Relaxed structures from a DFT study of the coincidence interface of Ir(111) with N-terminated wurtzite AlN(000-1)

They can include metastable forms and reference structures, such as a clean host or a free molecule. Learned potentials proposed many of the starting structures, and made any amorphous part.

A slab (Al36Ir69N36), relaxed in r2SCAN with the first 30 atoms held:
141
Lattice="8.1561 4.7089 0 -8.1561 4.7089 0 0 0 34.3445" pbc="T T F"
N -0.908 1.564 15.851
N -3.627 3.134 15.86
N 1.81 3.134 15.86
N -6.346 4.704 15.946
N -0.908 4.704 15.946
N 4.529 4.704 15.946
N -3.627 6.273 15.851
N 1.81 6.273 15.851
N -0.908 7.843 15.86
Al -2.703 1.593 16.503
Al 2.734 1.593 16.503
Al 0.014 3.105 16.503
Al -2.754 4.705 16.503
Al 2.683 4.705 16.503
Al 8.121 4.705 16.503
Al 0.015 6.302 16.503
Al -2.705 7.814 16.503
Al 2.732 7.814 16.503
Ir -6.346 4.704 18.943
Ir -0.908 4.704 18.943
Ir 4.529 4.704 18.943
Ir -2.273 2.333 18.955
Ir 3.164 2.333 18.955
Ir 0.44 2.362 18.955
Ir -3.61 4.707 18.955
Ir 1.827 4.707 18.955
Ir 7.265 4.707 18.955
Ir 0.445 7.042 18.955
Ir -2.279 7.071 18.955
Ir 3.158 7.071 18.955
Ir 0.296 0.516 6.572
Ir -0.602 3.132 6.572
Ir 4.835 3.132 6.572
Ir -2.423 5.224 6.572
Ir 3.015 5.224 6.572
Ir -5.138 5.755 6.572
Ir 0.3 5.755 6.572
Ir 5.737 5.755 6.572
Ir 2.116 7.841 6.572
N 0.011 0.02 8.507
N -0.03 3.133 8.507
N 5.407 3.133 8.507
N -2.708 4.729 8.507
N 2.73 4.729 8.507
N -5.425 6.249 8.507
N 0.013 6.249 8.507
N 5.45 6.249 8.507
N 2.688 7.842 8.507
Al -3.627 3.134 8.935
Al 1.81 3.134 8.935
Al -0.908 7.843 8.935
Al -6.346 4.704 9.043
Al -0.908 4.704 9.043
Al 4.529 4.704 9.043
Al -0.908 1.564 9.051
Al -3.627 6.273 9.051
Al 1.81 6.273 9.051
N -0.908 1.564 10.946
N -3.627 3.134 10.873
N 1.81 3.134 10.873
N -6.346 4.704 10.935
N -0.908 4.704 10.935
N 4.529 4.704 10.935
N -3.627 6.273 10.946
N 1.81 6.273 10.946
N -0.908 7.843 10.873
Al 2.71 1.567 11.503
Al -5.434 3.139 11.503
Al 0.004 3.139 11.503
Al -2.72 4.696 11.503
Al 2.717 4.696 11.503
Al -0.009 6.276 11.503
Al 5.428 6.276 11.503
Al -2.715 7.848 11.503
Al -0.001 9.405 11.503
N -5.437 3.142 13.4
N 0 3.142 13.4
N 5.437 3.142 13.4
N -2.715 4.698 13.4
N 2.722 4.698 13.4
N -5.447 6.271 13.4
N -0.01 6.271 13.4
N 5.427 6.271 13.4
N 0.004 9.407 13.4
Al -0.908 1.564 13.966
Al -3.627 3.134 13.981
Al 1.81 3.134 13.981
Al -6.346 4.704 14.004
Al -0.908 4.704 14.004
Al 4.529 4.704 14.004
Al -3.627 6.273 13.966
Al 1.81 6.273 13.966
Al -0.908 7.843 13.981
Ir -0.908 1.564 21.166
Ir 1.818 1.559 21.156
Ir -4.995 3.915 21.156
Ir -2.267 3.928 21.156
Ir 0.442 3.915 21.156
Ir 3.171 3.928 21.156
Ir 5.88 3.915 21.156
Ir -3.627 6.273 21.166
Ir -0.901 6.268 21.156
Ir 1.81 6.273 21.166
Ir 4.537 6.268 21.156
Ir 0.452 8.637 21.156
Ir 0.454 0.783 23.385
Ir -3.627 3.134 23.362
Ir -0.913 3.135 23.385
Ir 1.81 3.134 23.362
Ir 4.524 3.135 23.385
Ir -4.985 5.484 23.385
Ir -2.264 5.492 23.385
Ir 0.453 5.484 23.385
Ir 3.173 5.492 23.385
Ir 5.89 5.484 23.385
Ir -0.908 7.843 23.362
Ir 1.805 7.844 23.385
Ir 0.452 2.349 25.587
Ir -2.268 2.351 25.587
Ir 3.169 2.351 25.587
Ir -6.346 4.704 25.59
Ir -3.628 4.703 25.587
Ir -0.908 4.704 25.59
Ir 1.809 4.703 25.587
Ir 4.529 4.704 25.59
Ir 7.247 4.703 25.587
Ir -2.266 7.058 25.587
Ir 0.45 7.06 25.587
Ir 3.171 7.058 25.587
Ir -0.908 1.564 27.759
Ir 1.811 1.566 27.761
Ir -4.985 3.918 27.761
Ir -2.27 3.918 27.761
Ir 0.452 3.918 27.761
Ir 3.168 3.918 27.761
Ir 5.89 3.918 27.761
Ir -3.627 6.273 27.759
Ir -0.908 6.275 27.761
Ir 1.81 6.273 27.759
Ir 4.529 6.275 27.761
Ir 0.449 8.627 27.761

A slab (Al36Ir69N36, net moment 3.3 μB), relaxed in r2SCAN with the first 30 atoms held:
141
Lattice="8.1561 4.7089 0 -8.1561 4.7089 0 0 0 34.3445" pbc="T T F"
N -0.908 1.562 15.851
N -3.626 3.132 15.86
N 1.811 3.132 15.86
N -6.345 4.701 15.946
N -0.908 4.701 15.946
N 4.53 4.701 15.946
N -3.626 6.271 15.851
N 1.811 6.271 15.851
N -0.908 7.84 15.86
Al -2.703 1.59 16.503
Al 2.735 1.59 16.503
Al 0.014 3.102 16.503
Al -2.753 4.702 16.503
Al 2.684 4.702 16.503
Al 8.122 4.702 16.503
Al 0.016 6.299 16.503
Al -2.704 7.811 16.503
Al 2.733 7.811 16.503
Ir -6.345 4.701 18.943
Ir -0.908 4.701 18.943
Ir 4.53 4.701 18.943
Ir -2.272 2.33 18.955
Ir 3.165 2.33 18.955
Ir 0.441 2.36 18.955
Ir -3.609 4.704 18.955
Ir 1.828 4.704 18.955
Ir 7.265 4.704 18.955
Ir 0.446 7.039 18.955
Ir -2.278 7.069 18.955
Ir 3.159 7.069 18.955
Ir 0.3 0.516 6.573
Ir -0.606 3.131 6.573
Ir 4.832 3.131 6.573
Ir -2.418 5.225 6.573
Ir 3.019 5.225 6.573
Ir -5.136 5.748 6.573
Ir 0.302 5.748 6.573
Ir 5.739 5.748 6.573
Ir 2.113 7.84 6.573
N 0.012 0.018 8.505
N -0.03 3.13 8.505
N 5.407 3.13 8.505
N -2.707 4.727 8.505
N 2.731 4.727 8.505
N -5.423 6.246 8.505
N 0.014 6.246 8.505
N 5.452 6.246 8.505
N 2.688 7.839 8.505
Al -3.626 3.132 8.932
Al 1.811 3.132 8.932
Al -0.908 7.84 8.932
Al -6.345 4.701 9.045
Al -0.908 4.701 9.045
Al 4.53 4.701 9.045
Al -0.908 1.562 9.053
Al -3.626 6.271 9.053
Al 1.811 6.271 9.053
N -0.908 1.562 10.946
N -3.626 3.132 10.871
N 1.811 3.132 10.871
N -6.345 4.701 10.935
N -0.908 4.701 10.935
N 4.53 4.701 10.935
N -3.626 6.271 10.946
N 1.811 6.271 10.946
N -0.908 7.84 10.871
Al 2.71 1.565 11.504
Al -5.432 3.136 11.504
Al 0.005 3.136 11.504
Al -2.719 4.693 11.504
Al 2.718 4.693 11.504
Al -0.009 6.274 11.504
Al 5.429 6.274 11.504
Al -2.713 7.845 11.504
Al -0.001 9.402 11.504
N -5.436 3.14 13.4
N 0.001 3.14 13.4
N 5.438 3.14 13.4
N -2.714 4.695 13.4
N 2.723 4.695 13.4
N -5.447 6.269 13.4
N -0.009 6.269 13.4
N 5.428 6.269 13.4
N 0.004 9.404 13.4
Al -0.908 1.562 13.967
Al -3.626 3.132 13.982
Al 1.811 3.132 13.982
Al -6.345 4.701 14.005
Al -0.908 4.701 14.005
Al 4.53 4.701 14.005
Al -3.626 6.271 13.967
Al 1.811 6.271 13.967
Al -0.908 7.84 13.982
Ir -0.908 1.562 21.165
Ir 1.819 1.556 21.156
Ir -4.994 3.913 21.156
Ir -2.266 3.926 21.156
Ir 0.443 3.913 21.156
Ir 3.172 3.926 21.156
Ir 5.88 3.913 21.156
Ir -3.626 6.271 21.165
Ir -0.9 6.265 21.156
Ir 1.811 6.271 21.165
Ir 4.537 6.265 21.156
Ir 0.453 8.635 21.156
Ir 0.455 0.781 23.384
Ir -3.626 3.132 23.361
Ir -0.912 3.132 23.384
Ir 1.811 3.132 23.361
Ir 4.525 3.132 23.384
Ir -4.984 5.481 23.384
Ir -2.264 5.49 23.384
Ir 0.453 5.481 23.384
Ir 3.174 5.49 23.384
Ir 5.891 5.481 23.384
Ir -0.908 7.84 23.361
Ir 1.806 7.841 23.384
Ir -2.267 2.348 25.586
Ir 0.453 2.346 25.586
Ir 3.17 2.348 25.586
Ir -6.345 4.701 25.589
Ir -3.627 4.7 25.586
Ir -0.908 4.701 25.589
Ir 1.81 4.7 25.586
Ir 4.53 4.701 25.589
Ir 7.248 4.7 25.586
Ir -2.265 7.055 25.586
Ir 0.451 7.057 25.586
Ir 3.172 7.055 25.586
Ir -0.908 1.562 27.757
Ir 1.812 1.564 27.76
Ir -4.984 3.915 27.76
Ir -2.269 3.916 27.76
Ir 0.453 3.915 27.76
Ir 3.169 3.916 27.76
Ir 5.89 3.915 27.76
Ir -3.626 6.271 27.757
Ir -0.907 6.273 27.76
Ir 1.811 6.271 27.757
Ir 4.53 6.273 27.76
Ir 0.45 8.625 27.76

A slab (Al36Ir72N36), relaxed in r2SCAN with the first 30 atoms held:
144
Lattice="8.1561 4.7089 0 -8.1561 4.7089 0 0 0 34.5366" pbc="T T F"
N -0.907 1.564 13.854
N -3.626 3.133 13.863
N 1.812 3.133 13.863
N -6.344 4.703 13.949
N -0.907 4.703 13.949
N 4.531 4.703 13.949
N -3.626 6.273 13.854
N 1.812 6.273 13.854
N -0.907 7.842 13.863
Al -2.702 1.592 14.506
Al 2.736 1.592 14.506
Al 0.015 3.104 14.506
Al -2.752 4.704 14.506
Al 2.685 4.704 14.506
Al 8.122 4.704 14.506
Al 0.017 6.301 14.506
Al -2.704 7.813 14.506
Al 2.734 7.813 14.506
Ir -6.344 4.703 16.946
Ir -0.907 4.703 16.946
Ir 4.531 4.703 16.946
Ir -2.272 2.332 16.958
Ir 3.166 2.332 16.958
Ir 0.441 2.361 16.958
Ir -3.609 4.706 16.958
Ir 1.829 4.706 16.958
Ir 7.266 4.706 16.958
Ir 0.447 7.041 16.958
Ir -2.277 7.07 16.958
Ir 3.16 7.07 16.958
N 0 3.132 6.756
N -2.72 4.703 6.756
N 2.717 4.703 6.756
N -5.437 6.273 6.756
N 0 6.273 6.756
N 5.437 6.273 6.756
N -2.719 7.841 6.756
N 2.718 7.841 6.756
N -0.002 9.412 6.756
Al -6.344 4.703 7.047
Al -0.907 4.703 7.047
Al 4.531 4.703 7.047
Al -0.907 1.564 7.058
Al -3.626 3.133 7.057
Al 1.812 3.133 7.057
Al -3.626 6.273 7.058
Al 1.812 6.273 7.058
Al -0.907 7.842 7.057
N -0.907 1.564 9.045
N -3.626 3.133 9.044
N 1.812 3.133 9.044
N -6.344 4.703 9.032
N -0.907 4.703 9.032
N 4.531 4.703 9.032
N -3.626 6.273 9.045
N 1.812 6.273 9.045
N -0.907 7.842 9.044
Al -0.002 3.137 9.496
Al -2.716 4.703 9.496
Al 2.722 4.703 9.496
Al -5.44 6.27 9.496
Al -0.003 6.27 9.496
Al 5.435 6.27 9.496
Al -2.721 7.845 9.496
Al 2.717 7.845 9.496
Al 0.003 9.411 9.496
N -5.442 3.141 11.439
N -0.004 3.141 11.439
N 5.433 3.141 11.439
N -2.711 4.702 11.439
N 2.727 4.702 11.439
N -5.443 6.265 11.439
N -0.006 6.265 11.439
N 5.432 6.265 11.439
N 0.008 9.411 11.439
Al -0.907 1.564 11.944
Al -3.626 3.133 11.948
Al 1.812 3.133 11.948
Al -3.626 6.273 11.944
Al 1.812 6.273 11.944
Al -0.907 7.842 11.948
Al -6.344 4.703 11.973
Al -0.907 4.703 11.973
Al 4.531 4.703 11.973
Ir -0.907 1.564 19.167
Ir 1.822 1.557 19.158
Ir -4.995 3.913 19.158
Ir -2.265 3.93 19.158
Ir 0.442 3.913 19.158
Ir 3.172 3.93 19.158
Ir 5.879 3.913 19.158
Ir -3.626 6.273 19.167
Ir -0.897 6.266 19.158
Ir 1.812 6.273 19.167
Ir 4.54 6.266 19.158
Ir 0.453 8.639 19.158
Ir 0.456 0.785 21.375
Ir -3.626 3.133 21.355
Ir -0.914 3.133 21.375
Ir 1.812 3.133 21.355
Ir 4.524 3.133 21.375
Ir -4.982 5.482 21.375
Ir -2.263 5.494 21.375
Ir 0.456 5.482 21.375
Ir 3.175 5.494 21.375
Ir 5.893 5.482 21.375
Ir -0.907 7.842 21.355
Ir 1.805 7.842 21.375
Ir -2.264 2.349 23.598
Ir 0.452 2.346 23.598
Ir 3.173 2.349 23.598
Ir -6.344 4.703 23.6
Ir -3.627 4.704 23.598
Ir -0.907 4.703 23.6
Ir 1.81 4.704 23.598
Ir 4.531 4.703 23.6
Ir 7.248 4.704 23.598
Ir -2.267 7.055 23.598
Ir 0.455 7.058 23.598
Ir 3.171 7.055 23.598
Ir -0.907 1.564 25.806
Ir 1.812 1.564 25.804
Ir -4.984 3.917 25.804
Ir -2.267 3.918 25.804
Ir 0.453 3.917 25.804
Ir 3.17 3.918 25.804
Ir 5.89 3.917 25.804
Ir -3.626 6.273 25.806
Ir -0.906 6.273 25.804
Ir 1.812 6.273 25.806
Ir 4.531 6.273 25.804
Ir 0.452 8.627 25.804
Ir 0.451 0.779 27.977
Ir -3.626 3.133 27.977
Ir -0.906 3.132 27.977
Ir 1.812 3.133 27.977
Ir 4.532 3.132 27.977
Ir -4.984 5.489 27.977
Ir -2.268 5.487 27.977
Ir 0.453 5.489 27.977
Ir 3.17 5.487 27.977
Ir 5.89 5.489 27.977
Ir -0.907 7.842 27.977
Ir 1.813 7.841 27.977

A periodic cell (Al36Ir69N36), relaxed in r2SCAN with the first 30 atoms held:
141
Lattice="8.1561 4.7089 0 -8.1561 4.7089 0 0 0 23.4527" pbc="T T T"
Ir -2.273 2.333 1.275
Ir 3.165 2.333 1.275
Ir 0.44 2.362 1.275
Ir -6.345 4.703 1.264
Ir -3.61 4.707 1.275
Ir -0.908 4.703 1.264
Ir 1.828 4.707 1.275
Ir 4.53 4.703 1.264
Ir 7.265 4.707 1.275
Ir 0.446 7.042 1.275
Ir -2.278 7.071 1.275
Ir 3.159 7.071 1.275
N -0.908 1.564 21.624
N -3.626 3.134 21.633
N 1.811 3.134 21.633
N -3.626 6.273 21.624
N 1.811 6.273 21.624
N -0.908 7.843 21.633
N -6.345 4.703 21.719
N -0.908 4.703 21.719
N 4.53 4.703 21.719
Al -2.703 1.592 22.276
Al 2.735 1.592 22.276
Al 0.014 3.104 22.276
Al -2.753 4.704 22.276
Al 2.684 4.704 22.276
Al 8.121 4.704 22.276
Al 0.016 6.301 22.276
Al -2.704 7.813 22.276
Al 2.733 7.813 22.276
Ir -0.908 1.564 3.489
Ir 1.821 1.559 3.475
Ir -4.995 3.912 3.475
Ir -2.268 3.93 3.475
Ir 0.442 3.912 3.475
Ir 3.17 3.93 3.475
Ir 5.879 3.912 3.475
Ir -3.626 6.273 3.489
Ir -0.898 6.268 3.475
Ir 1.811 6.273 3.489
Ir 4.54 6.268 3.475
Ir 0.451 8.639 3.475
Ir 0.463 0.789 5.701
Ir -3.626 3.134 5.676
Ir -0.922 3.139 5.701
Ir 1.811 3.134 5.676
Ir 4.516 3.139 5.701
Ir -4.984 5.473 5.701
Ir -2.255 5.498 5.701
Ir 0.454 5.473 5.701
Ir 3.182 5.498 5.701
Ir 5.891 5.473 5.701
Ir -0.908 7.843 5.676
Ir 1.797 7.848 5.701
Ir -2.267 2.349 7.911
Ir 0.451 2.349 7.911
Ir 3.17 2.349 7.911
Ir -6.345 4.703 7.912
Ir -3.626 4.704 7.911
Ir -0.908 4.703 7.912
Ir 1.811 4.704 7.911
Ir 4.53 4.703 7.912
Ir 7.249 4.704 7.911
Ir -2.267 7.058 7.911
Ir 0.452 7.057 7.911
Ir 3.17 7.058 7.911
Ir 1.784 1.577 10.133
Ir -4.961 3.935 10.133
Ir -2.265 3.888 10.133
Ir 0.477 3.935 10.133
Ir 3.172 3.888 10.133
Ir 5.914 3.935 10.133
Ir -0.935 6.286 10.133
Ir 4.503 6.286 10.133
Ir 0.454 8.597 10.133
Ir -0.908 1.564 10.165
Ir -3.626 6.273 10.165
Ir 1.811 6.273 10.165
Ir 0.323 0.552 12.273
Ir -0.646 3.136 12.273
Ir 4.791 3.136 12.273
Ir -2.396 5.26 12.273
Ir 3.041 5.26 12.273
Ir -5.118 5.714 12.273
Ir 0.319 5.714 12.273
Ir 5.756 5.714 12.273
Ir 2.073 7.845 12.273
N 0.011 0.026 14.27
N -0.035 3.129 14.27
N 5.402 3.129 14.27
N -2.708 4.735 14.27
N 2.73 4.735 14.27
N -5.418 6.246 14.27
N 0.019 6.246 14.27
N 5.457 6.246 14.27
N 2.684 7.838 14.27
Al -3.626 3.134 14.718
Al 1.811 3.134 14.718
Al -0.908 7.843 14.718
Al -0.908 1.564 14.84
Al -6.345 4.703 14.814
Al -0.908 4.703 14.814
Al 4.53 4.703 14.814
Al -3.626 6.273 14.84
Al 1.811 6.273 14.84
N -0.908 1.564 16.729
N -3.626 3.134 16.656
N 1.811 3.134 16.656
N -6.345 4.703 16.71
N -0.908 4.703 16.71
N 4.53 4.703 16.71
N -3.626 6.273 16.729
N 1.811 6.273 16.729
N -0.908 7.843 16.656
Al 2.708 1.567 17.276
Al -5.432 3.14 17.276
Al 0.005 3.14 17.276
Al -2.718 4.694 17.276
Al 2.719 4.694 17.276
Al -0.01 6.276 17.276
Al 5.427 6.276 17.276
Al -2.714 7.849 17.276
Al 0.001 9.403 17.276
N -5.437 3.142 19.176
N 0 3.142 19.176
N 5.438 3.142 19.176
N -2.714 4.697 19.176
N 2.724 4.697 19.176
N -5.447 6.27 19.176
N -0.01 6.27 19.176
N 5.428 6.27 19.176
N 0.005 9.406 19.176
Al -0.908 1.564 19.737
Al -3.626 6.273 19.737
Al 1.811 6.273 19.737
Al -3.626 3.134 19.752
Al 1.811 3.134 19.752
Al -6.345 4.703 19.774
Al -0.908 4.703 19.774
Al 4.53 4.703 19.774
Al -0.908 7.843 19.752

A slab (Al36Ir72N36, net moment 5.9 μB), relaxed in r2SCAN with the first 30 atoms held:
144
Lattice="8.1561 4.7089 0 -8.1561 4.7089 0 0 0 34.5366" pbc="T T F"
N -0.907 1.564 13.854
N -3.626 3.133 13.863
N 1.812 3.133 13.863
N -6.344 4.703 13.949
N -0.907 4.703 13.949
N 4.531 4.703 13.949
N -3.626 6.273 13.854
N 1.812 6.273 13.854
N -0.907 7.842 13.863
Al -2.702 1.592 14.506
Al 2.736 1.592 14.506
Al 0.015 3.104 14.506
Al -2.752 4.704 14.506
Al 2.685 4.704 14.506
Al 8.122 4.704 14.506
Al 0.017 6.301 14.506
Al -2.704 7.813 14.506
Al 2.734 7.813 14.506
Ir -6.344 4.703 16.946
Ir -0.907 4.703 16.946
Ir 4.531 4.703 16.946
Ir -2.272 2.332 16.958
Ir 3.166 2.332 16.958
Ir 0.441 2.361 16.958
Ir -3.609 4.706 16.958
Ir 1.829 4.706 16.958
Ir 7.266 4.706 16.958
Ir 0.447 7.041 16.958
Ir -2.277 7.07 16.958
Ir 3.16 7.07 16.958
N 0.002 3.129 6.567
N -2.717 7.838 6.567
N 2.721 7.838 6.567
N -2.718 4.7 6.7
N 2.719 4.7 6.7
N -5.436 6.27 6.7
N 0.002 6.27 6.7
N 5.439 6.27 6.7
N 0.001 9.409 6.7
Al -0.869 1.624 7.031
Al -3.696 3.13 7.03
Al 1.741 3.13 7.03
Al -6.306 4.637 7.022
Al -0.868 4.637 7.022
Al 4.569 4.637 7.022
Al -3.588 6.332 7.031
Al 1.85 6.332 7.031
Al -0.977 7.839 7.03
N -0.914 1.549 8.975
N -3.609 3.133 8.974
N 1.829 3.133 8.974
N -6.351 4.716 8.962
N -0.914 4.716 8.962
N 4.523 4.716 8.962
N -3.632 6.258 8.975
N 1.805 6.258 8.975
N -0.89 7.842 8.974
Al -0.001 3.137 9.474
Al -2.714 4.702 9.516
Al 2.723 4.702 9.516
Al -5.44 6.268 9.516
Al -0.002 6.268 9.516
Al 5.435 6.268 9.516
Al -2.72 7.846 9.474
Al 2.717 7.846 9.474
Al 0.005 9.411 9.516
N -0.004 3.141 11.406
N 5.434 3.141 11.406
N -2.71 4.702 11.427
N 2.727 4.702 11.427
N -5.443 6.265 11.427
N -0.005 6.265 11.427
N 5.432 6.265 11.427
N 2.715 7.849 11.406
N 0.009 9.41 11.427
Al -0.905 1.565 11.958
Al -3.628 3.132 11.962
Al 1.81 3.132 11.962
Al -6.342 4.7 11.991
Al -0.905 4.7 11.991
Al 4.532 4.7 11.991
Al -3.624 6.274 11.958
Al 1.813 6.274 11.958
Al -0.909 7.841 11.962
Ir -0.907 1.564 19.169
Ir 1.821 1.557 19.159
Ir -4.995 3.913 19.159
Ir -2.265 3.93 19.159
Ir 0.442 3.913 19.159
Ir 3.172 3.93 19.159
Ir 5.88 3.913 19.159
Ir -3.626 6.273 19.169
Ir -0.897 6.266 19.159
Ir 1.812 6.273 19.169
Ir 4.54 6.266 19.159
Ir 0.454 8.639 19.159
Ir 0.456 0.785 21.378
Ir -3.626 3.133 21.356
Ir -0.914 3.134 21.378
Ir 1.812 3.133 21.356
Ir 4.524 3.134 21.378
Ir -4.982 5.482 21.378
Ir -2.263 5.494 21.378
Ir 0.456 5.482 21.378
Ir 3.175 5.494 21.378
Ir 5.893 5.482 21.378
Ir -0.907 7.842 21.356
Ir 1.805 7.843 21.378
Ir -2.264 2.35 23.601
Ir 0.452 2.347 23.601
Ir 3.173 2.35 23.601
Ir -6.344 4.703 23.603
Ir -3.627 4.705 23.601
Ir -0.907 4.703 23.603
Ir 1.81 4.705 23.601
Ir 4.53 4.703 23.603
Ir 7.248 4.705 23.601
Ir -2.267 7.056 23.601
Ir 0.454 7.059 23.601
Ir 3.171 7.056 23.601
Ir -0.907 1.564 25.809
Ir 1.812 1.565 25.807
Ir -4.985 3.918 25.807
Ir -2.267 3.919 25.807
Ir 0.453 3.918 25.807
Ir 3.17 3.919 25.807
Ir 5.89 3.918 25.807
Ir -3.626 6.273 25.809
Ir -0.906 6.274 25.807
Ir 1.812 6.273 25.809
Ir 4.531 6.274 25.807
Ir 0.452 8.627 25.807
Ir 0.451 0.779 27.98
Ir -3.626 3.134 27.98
Ir -0.906 3.133 27.98
Ir 1.812 3.134 27.98
Ir 4.531 3.133 27.98
Ir -4.985 5.49 27.98
Ir -2.268 5.488 27.98
Ir 0.453 5.49 27.98
Ir 3.17 5.488 27.98
Ir 5.89 5.49 27.98
Ir -0.907 7.843 27.98
Ir 1.813 7.842 27.98

A periodic cell (Al72Ir69N72), relaxed in r2SCAN with the first 30 atoms held:
213
Lattice="8.1561 4.7089 0 -8.1561 4.7089 0 0 0 33.3547" pbc="T T T"
Ir -2.273 2.333 1.274
Ir 3.165 2.333 1.274
Ir 0.44 2.362 1.274
Ir -6.345 4.703 1.263
Ir -3.61 4.707 1.274
Ir -0.908 4.703 1.263
Ir 1.828 4.707 1.274
Ir 4.53 4.703 1.263
Ir 7.265 4.707 1.274
Ir 0.446 7.042 1.274
Ir -2.278 7.071 1.274
Ir 3.159 7.071 1.274
N -0.908 1.564 31.527
N -3.626 3.134 31.536
N 1.811 3.134 31.536
N -3.626 6.273 31.527
N 1.811 6.273 31.527
N -0.908 7.843 31.536
N -6.345 4.703 31.623
N -0.908 4.703 31.623
N 4.53 4.703 31.623
Al -2.703 1.592 32.178
Al 2.735 1.592 32.178
Al 0.014 3.104 32.178
Al -2.753 4.704 32.178
Al 2.684 4.704 32.178
Al 8.121 4.704 32.178
Al 0.016 6.301 32.178
Al -2.704 7.813 32.178
Al 2.733 7.813 32.178
Ir -0.908 1.564 3.489
Ir 1.821 1.559 3.474
Ir -4.995 3.912 3.474
Ir -2.268 3.93 3.474
Ir 0.442 3.912 3.474
Ir 3.17 3.93 3.474
Ir 5.879 3.912 3.474
Ir -3.626 6.273 3.489
Ir -0.898 6.268 3.474
Ir 1.811 6.273 3.489
Ir 4.54 6.268 3.474
Ir 0.451 8.639 3.474
Ir 0.463 0.789 5.7
Ir -3.626 3.134 5.676
Ir -0.922 3.139 5.7
Ir 1.811 3.134 5.676
Ir 4.516 3.139 5.7
Ir -4.984 5.473 5.7
Ir -2.255 5.498 5.7
Ir 0.454 5.473 5.7
Ir 3.182 5.498 5.7
Ir 5.891 5.473 5.7
Ir -0.908 7.843 5.676
Ir 1.797 7.848 5.7
Ir -2.267 2.349 7.91
Ir 0.451 2.349 7.91
Ir 3.17 2.349 7.91
Ir -6.345 4.703 7.911
Ir -3.626 4.704 7.91
Ir -0.908 4.703 7.911
Ir 1.811 4.704 7.91
Ir 4.53 4.703 7.911
Ir 7.249 4.704 7.91
Ir -2.267 7.058 7.91
Ir 0.452 7.057 7.91
Ir 3.17 7.058 7.91
Ir 1.784 1.577 10.132
Ir -4.961 3.935 10.132
Ir -2.265 3.888 10.132
Ir 0.477 3.935 10.132
Ir 3.172 3.888 10.132
Ir 5.914 3.935 10.132
Ir -0.935 6.286 10.132
Ir 4.503 6.286 10.132
Ir 0.453 8.597 10.132
Ir -0.908 1.564 10.164
Ir -3.626 6.273 10.164
Ir 1.811 6.273 10.164
Ir 0.323 0.551 12.272
Ir -0.646 3.136 12.272
Ir 4.791 3.136 12.272
Ir -2.396 5.26 12.272
Ir 3.042 5.26 12.272
Ir -5.119 5.714 12.272
Ir 0.319 5.714 12.272
Ir 5.756 5.714 12.272
Ir 2.073 7.845 12.272
N 0.012 0.026 14.271
N -0.035 3.13 14.271
N 5.402 3.13 14.271
N -2.707 4.735 14.271
N 2.731 4.735 14.271
N -5.419 6.245 14.271
N 0.019 6.245 14.271
N 5.456 6.245 14.271
N 2.683 7.839 14.271
Al -3.626 3.134 14.715
Al 1.811 3.134 14.715
Al -0.908 7.843 14.715
Al -0.908 1.564 14.836
Al -6.345 4.703 14.816
Al -0.908 4.703 14.816
Al 4.53 4.703 14.816
Al -3.626 6.273 14.836
Al 1.811 6.273 14.836
N -0.908 1.564 16.725
N -3.626 3.134 16.652
N 1.811 3.134 16.652
N -6.345 4.703 16.717
N -0.908 4.703 16.717
N 4.53 4.703 16.717
N -3.626 6.273 16.725
N 1.811 6.273 16.725
N -0.908 7.843 16.652
Al 2.711 1.571 17.273
Al -5.43 3.136 17.273
Al 0.008 3.136 17.273
Al -2.723 4.694 17.273
Al 2.714 4.694 17.273
Al -0.008 6.28 17.273
Al 5.43 6.28 17.273
Al -2.711 7.845 17.273
Al -0.004 9.403 17.273
N 2.713 1.569 19.174
N 0.005 3.134 19.174
N -2.723 4.697 19.174
N 2.715 4.697 19.174
N -0.005 6.278 19.174
N 5.432 6.278 19.174
N -2.714 7.843 19.174
N 2.724 7.843 19.174
N -0.004 9.406 19.174
Al -0.908 1.564 19.743
Al -6.345 4.703 19.746
Al -0.908 4.703 19.746
Al 4.53 4.703 19.746
Al -3.626 6.273 19.743
Al 1.811 6.273 19.743
Al -3.626 3.134 19.759
Al 1.811 3.134 19.759
Al -0.908 7.843 19.759
N -0.908 1.564 21.647
N -6.345 4.703 21.649
N -0.908 4.703 21.649
N 4.53 4.703 21.649
N -3.626 6.273 21.647
N 1.811 6.273 21.647
N -3.626 3.134 21.656
N 1.811 3.134 21.656
N -0.908 7.843 21.656
Al -0.003 3.133 22.226
Al -2.72 4.705 22.226
Al 2.717 4.705 22.226
Al -5.438 6.272 22.226
Al 0 6.272 22.226
Al 5.437 6.272 22.226
Al -2.721 7.842 22.226
Al 2.716 7.842 22.226
Al -0.002 9.414 22.226
N -0.002 3.133 24.127
N -2.721 4.704 24.127
N 2.717 4.704 24.127
N -5.438 6.273 24.127
N -0.001 6.273 24.127
N 5.437 6.273 24.127
N -2.721 7.842 24.127
N 2.717 7.842 24.127
N -0.002 9.413 24.127
Al -0.908 1.564 24.705
Al -3.626 3.134 24.703
Al 1.811 3.134 24.703
Al -6.345 4.703 24.7
Al -0.908 4.703 24.7
Al 4.53 4.703 24.7
Al -3.626 6.273 24.705
Al 1.811 6.273 24.705
Al -0.908 7.843 24.703
N -0.908 1.564 26.608
N -3.626 3.134 26.605
N 1.811 3.134 26.605
N -6.345 4.703 26.597
N -0.908 4.703 26.597
N 4.53 4.703 26.597
N -3.626 6.273 26.608
N 1.811 6.273 26.608
N -0.908 7.843 26.605
Al -0.003 3.138 27.179
Al 5.434 3.138 27.179
Al -2.716 4.703 27.179
Al 2.722 4.703 27.179
Al -5.442 6.269 27.179
Al -0.004 6.269 27.179
Al 5.433 6.269 27.179
Al 2.715 7.847 27.179
Al 0.003 9.412 27.179
N -5.443 3.142 29.08
N -0.005 3.142 29.08
N 5.432 3.142 29.08
N -2.712 4.703 29.08
N 2.726 4.703 29.08
N -5.444 6.266 29.08
N -0.007 6.266 29.08
N 5.431 6.266 29.08
N 0.007 9.412 29.08
Al -0.908 1.564 29.642
Al -3.626 3.134 29.647
Al 1.811 3.134 29.647
Al -3.626 6.273 29.642
Al 1.811 6.273 29.642
Al -0.908 7.843 29.647
Al -6.345 4.703 29.678
Al -0.908 4.703 29.678
Al 4.53 4.703 29.678
